Relaxed structures from a DFT study of Y on Si's site in SiC (P63mc)

They can include metastable forms and reference structures, such as a clean host or a free molecule. Learned potentials proposed many of the starting structures, and made any amorphous part.

A periodic cell (C200Si199Y, charge -1), relaxed in r2SCAN:
400
Lattice="15.3893 0 0 -7.6947 13.3275 0 0 0 20.1545" pbc="T T T"
Si 0 0 0.002
Si 3.078 0 0.002
Si 6.155 0 0.002
Si 9.234 0.001 -0.001
Si 12.31 0.001 -0.001
Si -1.541 2.667 0.002
Si 1.539 2.665 0.002
Si 4.616 2.665 0.002
Si 7.696 2.667 0.002
Si 10.772 2.666 0
Si -3.079 5.331 0
Si -0.002 5.332 -0.001
Si 6.157 5.332 -0.001
Si 9.234 5.331 0
Si -4.617 7.995 0.002
Si -1.539 7.995 -0.001
Si 7.695 7.995 -0.001
Si -6.156 10.662 0.002
Si -3.078 10.662 0.002
C 0 -0.001 1.89
C 3.078 0 1.89
C 6.155 -0.001 1.89
C 9.235 0.001 1.886
C 12.31 0.001 1.886
C -1.541 2.667 1.889
C 1.539 2.666 1.89
C 4.616 2.666 1.89
C 7.696 2.667 1.889
C 10.772 2.666 1.889
C -3.078 5.331 1.889
C -0.001 5.332 1.886
C 3.078 5.334 1.883
C 6.157 5.332 1.886
C 9.233 5.331 1.889
C -4.617 7.995 1.889
C -1.539 7.995 1.886
C 1.539 7.997 1.885
C 4.616 7.997 1.885
C 7.694 7.995 1.886
C -6.157 10.663 1.89
C -3.078 10.663 1.89
C 0.002 10.661 1.883
C 3.078 10.662 1.885
C 6.153 10.661 1.883
Si -0.002 1.778 2.519
Si 3.078 1.774 2.525
Si 6.157 1.778 2.519
Si 9.233 1.777 2.52
Si 12.311 1.777 2.52
Si -1.539 4.443 2.52
Si 1.539 4.446 2.514
Si 4.616 4.446 2.514
Si 7.694 4.443 2.52
Si 10.772 4.443 2.521
Si -3.078 7.108 2.52
Si 0 7.109 2.517
Si 3.078 7.109 2.517
Si 6.155 7.109 2.517
Si 9.233 7.108 2.52
Si -4.617 9.772 2.519
Si -1.536 9.772 2.514
Si 1.539 9.773 2.517
Si 4.616 9.773 2.517
Si 7.692 9.772 2.514
Si -6.153 12.441 2.525
Si -3.081 12.441 2.525
Si 0.002 12.437 2.514
Si 3.078 12.439 2.517
Si 6.153 12.437 2.514
C -0.002 1.778 4.409
C 3.078 1.774 4.42
C 6.157 1.778 4.409
C 9.234 1.777 4.414
C 12.311 1.777 4.414
C -1.539 4.443 4.414
C 7.694 4.443 4.414
C 10.772 4.443 4.416
C 1.539 4.45 4.403
C 4.616 4.45 4.403
C -3.078 7.108 4.414
C 0.001 7.109 4.41
C 3.078 7.11 4.411
C 6.154 7.109 4.41
C 9.233 7.108 4.415
C -4.617 9.772 4.409
C -1.532 9.77 4.403
C 1.541 9.773 4.411
C 4.615 9.773 4.411
C 7.688 9.77 4.403
C -6.154 12.441 4.42
C -3.081 12.441 4.42
C 0.006 12.435 4.403
C 3.078 12.438 4.41
C 6.149 12.435 4.403
Si -1.538 2.665 5.04
Si 1.538 2.676 5.026
Si 4.617 2.676 5.026
Si 7.693 2.665 5.04
Si 10.772 2.665 5.04
Si -3.077 5.332 5.04
Si 0.001 5.334 5.036
Si 3.078 5.334 5.034
Si 6.154 5.334 5.036
Si 9.233 5.332 5.04
Si -4.617 7.998 5.04
Si -1.536 7.997 5.036
Si 1.539 7.997 5.036
Si 4.616 7.997 5.036
Si 7.692 7.997 5.036
Si -3.07 10.657 5.026
Si 0.002 10.661 5.034
Si 3.078 10.661 5.036
Si 6.153 10.661 5.034
Si 9.225 10.657 5.026
Si -1.53 13.323 5.026
Si 1.54 13.325 5.036
Si 4.615 13.325 5.036
Si 7.685 13.323 5.026
Si 3.078 0 5.076
C -1.539 2.666 6.929
C 1.535 2.691 6.896
C 4.621 2.691 6.896
C 7.695 2.666 6.929
C 10.772 2.665 6.928
C -3.078 5.332 6.928
C -0.001 5.337 6.921
C 3.078 5.336 6.922
C 6.156 5.337 6.921
C 9.233 5.332 6.928
C -4.617 7.996 6.929
C -1.534 7.993 6.921
C 1.54 7.997 6.924
C 4.615 7.997 6.924
C 7.689 7.993 6.921
C -3.059 10.646 6.896
C 9.214 10.646 6.896
C 0.004 10.66 6.922
C 3.078 10.661 6.924
C 6.151 10.66 6.922
C -1.516 13.319 6.896
C 1.544 13.325 6.921
C 4.611 13.325 6.921
C 7.671 13.319 6.896
C 3.078 0 6.996
Si 1.473 0.927 7.538
Si 4.682 0.927 7.538
Si 3.078 3.554 7.546
Si -4.617 11.475 7.538
Si -1.539 11.551 7.546
Si 7.694 11.551 7.546
Si 7.704 0.885 7.56
Si 10.772 0.886 7.558
Si 13.841 0.885 7.56
Si -0.002 3.564 7.56
Si 6.157 3.564 7.56
Si 9.234 3.554 7.56
Si 12.311 3.554 7.56
Si -1.537 6.221 7.558
Si 1.539 6.221 7.556
Si 4.616 6.221 7.556
Si 7.692 6.221 7.558
Si 10.772 6.219 7.56
Si -3.07 8.879 7.56
Si 0.001 8.885 7.556
Si 3.078 8.885 7.556
Si 6.154 8.885 7.556
Si 9.226 8.879 7.56
Si 1.54 11.55 7.556
Si 4.615 11.55 7.556
C 1.246 1.058 9.336
C 4.909 1.058 9.336
C -4.617 11.213 9.336
C 3.078 3.55 9.445
C -1.543 11.553 9.445
C 7.698 11.553 9.445
C 7.759 0.888 9.455
C 10.772 0.89 9.452
C 13.786 0.888 9.455
C -0.032 3.611 9.455
C 6.187 3.611 9.455
C 9.239 3.558 9.454
C 12.305 3.558 9.454
C -1.54 6.219 9.452
C 1.539 6.224 9.453
C 4.616 6.224 9.453
C 7.695 6.219 9.452
C 10.772 6.213 9.454
C -3.045 8.83 9.455
C 9.2 8.83 9.455
C 0.004 8.884 9.453
C 3.078 8.885 9.453
C 6.151 8.884 9.453
C 1.542 11.548 9.453
C 4.613 11.548 9.453
Y 3.078 0 9.994
Si 6.213 0.024 10.061
Si 15.332 0.024 10.061
Si 1.49 2.704 10.061
Si 4.665 2.704 10.061
Si 7.702 2.67 10.072
Si 10.772 2.665 10.075
Si 13.842 2.67 10.072
Si -3.078 5.331 10.075
Si 3.078 5.328 10.073
Si 9.233 5.331 10.075
Si -0.01 5.352 10.079
Si 6.165 5.352 10.079
Si -1.526 7.978 10.079
Si 1.541 7.998 10.076
Si 4.614 7.998 10.076
Si 7.681 7.978 10.079
Si 10.772 7.987 10.072
Si -3.07 10.601 10.061
Si 9.225 10.601 10.061
Si -0.003 10.664 10.073
Si 3.078 10.659 10.076
Si 6.158 10.664 10.073
Si 1.562 13.326 10.079
Si 4.593 13.326 10.079
C -0.001 0 11.966
C 6.156 0 11.966
C -1.54 2.666 11.966
C 1.538 2.666 11.966
C 4.617 2.666 11.966
C 7.695 2.666 11.966
C 10.772 2.665 11.966
C -3.078 5.332 11.966
C 0 5.337 11.971
C 3.078 5.331 11.966
C 6.155 5.337 11.971
C 9.233 5.332 11.966
C -4.617 7.996 11.966
C -1.534 7.994 11.971
C 1.539 7.997 11.967
C 4.616 7.997 11.967
C 7.69 7.994 11.971
C -6.156 10.662 11.966
C -3.078 10.662 11.966
C -0.001 10.662 11.966
C 3.078 10.661 11.967
C 6.156 10.662 11.966
C 1.543 13.325 11.971
C 4.612 13.325 11.971
C 3.078 0 12.247
Si 0.003 1.775 12.596
Si 3.078 1.779 12.643
Si 6.152 1.775 12.596
Si 9.233 1.776 12.595
Si 12.312 1.776 12.595
Si -1.538 4.443 12.595
Si 1.538 4.44 12.596
Si 4.617 4.44 12.596
Si 7.693 4.443 12.595
Si 10.772 4.443 12.594
Si -3.078 7.109 12.595
Si 0.001 7.109 12.602
Si 3.078 7.107 12.595
Si 6.154 7.109 12.602
Si 9.233 7.109 12.595
Si -4.617 9.777 12.596
Si -1.542 9.774 12.596
Si 1.538 9.774 12.595
Si 4.617 9.774 12.595
Si 7.697 9.774 12.596
Si -6.158 12.438 12.643
Si -3.077 12.438 12.643
Si -0.002 12.441 12.596
Si 3.078 12.438 12.602
Si 6.157 12.441 12.596
C 0.002 1.776 14.499
C 3.078 1.809 14.537
C 6.153 1.776 14.499
C 9.233 1.777 14.493
C 12.311 1.777 14.493
C -1.539 4.443 14.493
C 1.537 4.447 14.495
C 4.618 4.447 14.495
C 7.694 4.443 14.493
C 10.772 4.443 14.492
C -3.078 7.108 14.493
C 0.001 7.109 14.497
C 3.078 7.109 14.493
C 6.155 7.109 14.497
C 9.233 7.108 14.493
C -4.617 9.776 14.499
C -1.537 9.77 14.495
C 1.539 9.774 14.493
C 4.616 9.774 14.493
C 7.692 9.77 14.495
C -6.183 12.423 14.537
C -3.051 12.423 14.537
C 0.004 12.439 14.495
C 3.078 12.438 14.497
C 6.151 12.439 14.495
Si 3.078 0 15.101
Si 9.234 0 15.116
Si 12.311 0 15.116
Si -1.537 2.665 15.115
Si 1.537 2.673 15.131
Si 4.618 2.673 15.131
Si 7.692 2.665 15.115
Si 10.772 2.666 15.114
Si -3.078 5.331 15.114
Si 0 5.332 15.116
Si 3.078 5.331 15.115
Si 6.156 5.332 15.116
Si 9.233 5.331 15.114
Si -4.617 7.999 15.115
Si -1.539 7.996 15.116
Si 1.539 7.997 15.115
Si 4.616 7.997 15.115
Si 7.694 7.996 15.116
Si -3.072 10.657 15.131
Si 0 10.662 15.115
Si 3.078 10.662 15.115
Si 6.155 10.662 15.115
Si 9.227 10.657 15.131
Si -1.532 13.325 15.131
Si 7.687 13.325 15.131
C 3.078 0 17.006
C 6.161 0.003 17.018
C 9.234 0.001 17.007
C 12.311 0.001 17.007
C 15.384 0.003 17.018
C -1.541 2.666 17.008
C 1.533 2.669 17.018
C 4.622 2.669 17.018
C 7.696 2.666 17.008
C 10.772 2.666 17.005
C -3.079 5.331 17.005
C -0.001 5.331 17.007
C 3.078 5.331 17.006
C 6.157 5.331 17.007
C 9.234 5.331 17.005
C -4.617 7.995 17.008
C -1.54 7.996 17.007
C 1.539 7.997 17.005
C 4.616 7.997 17.005
C 7.695 7.996 17.007
C -3.078 10.656 17.018
C 0 10.662 17.006
C 3.078 10.662 17.005
C 6.156 10.662 17.006
C 9.233 10.656 17.018
Si 1.54 0.888 17.638
Si 4.615 0.888 17.638
Si 7.696 0.891 17.641
Si 10.772 0.889 17.635
Si 13.848 0.891 17.641
Si -0.003 3.555 17.641
Si 3.078 3.554 17.639
Si 6.158 3.555 17.641
Si 9.234 3.555 17.635
Si 12.311 3.555 17.635
Si -1.54 6.219 17.635
Si 1.538 6.219 17.634
Si 4.617 6.219 17.634
Si 7.695 6.219 17.635
Si 10.772 6.219 17.635
Si -3.079 8.883 17.641
Si -0.001 8.885 17.634
Si 3.078 8.885 17.634
Si 6.156 8.885 17.634
Si 9.234 8.883 17.641
Si -4.617 11.552 17.638
Si -1.539 11.551 17.639
Si 1.539 11.551 17.634
Si 4.617 11.551 17.634
Si 7.695 11.551 17.639
C 1.539 0.889 19.535
C 4.616 0.889 19.535
C 7.696 0.89 19.535
C 10.772 0.89 19.53
C 13.849 0.89 19.535
C -0.002 3.555 19.535
C 3.078 3.555 19.534
C 6.157 3.555 19.535
C 9.234 3.555 19.531
C 12.31 3.555 19.531
C -1.54 6.219 19.53
C 1.538 6.22 19.53
C 4.617 6.22 19.53
C 7.695 6.219 19.53
C 10.772 6.219 19.531
C -3.079 8.883 19.535
C -0.001 8.885 19.53
C 3.078 8.885 19.53
C 6.156 8.885 19.53
C 9.234 8.883 19.535
C -4.617 11.551 19.535
C -1.539 11.55 19.534
C 1.539 11.551 19.53
C 4.616 11.551 19.53
C 7.694 11.55 19.534
Si 3.078 5.332 20.152
Si 1.538 7.997 20.152
Si 4.617 7.997 20.152
Si 0.001 10.662 20.152
Si 3.078 10.662 20.152
Si 6.155 10.662 20.152
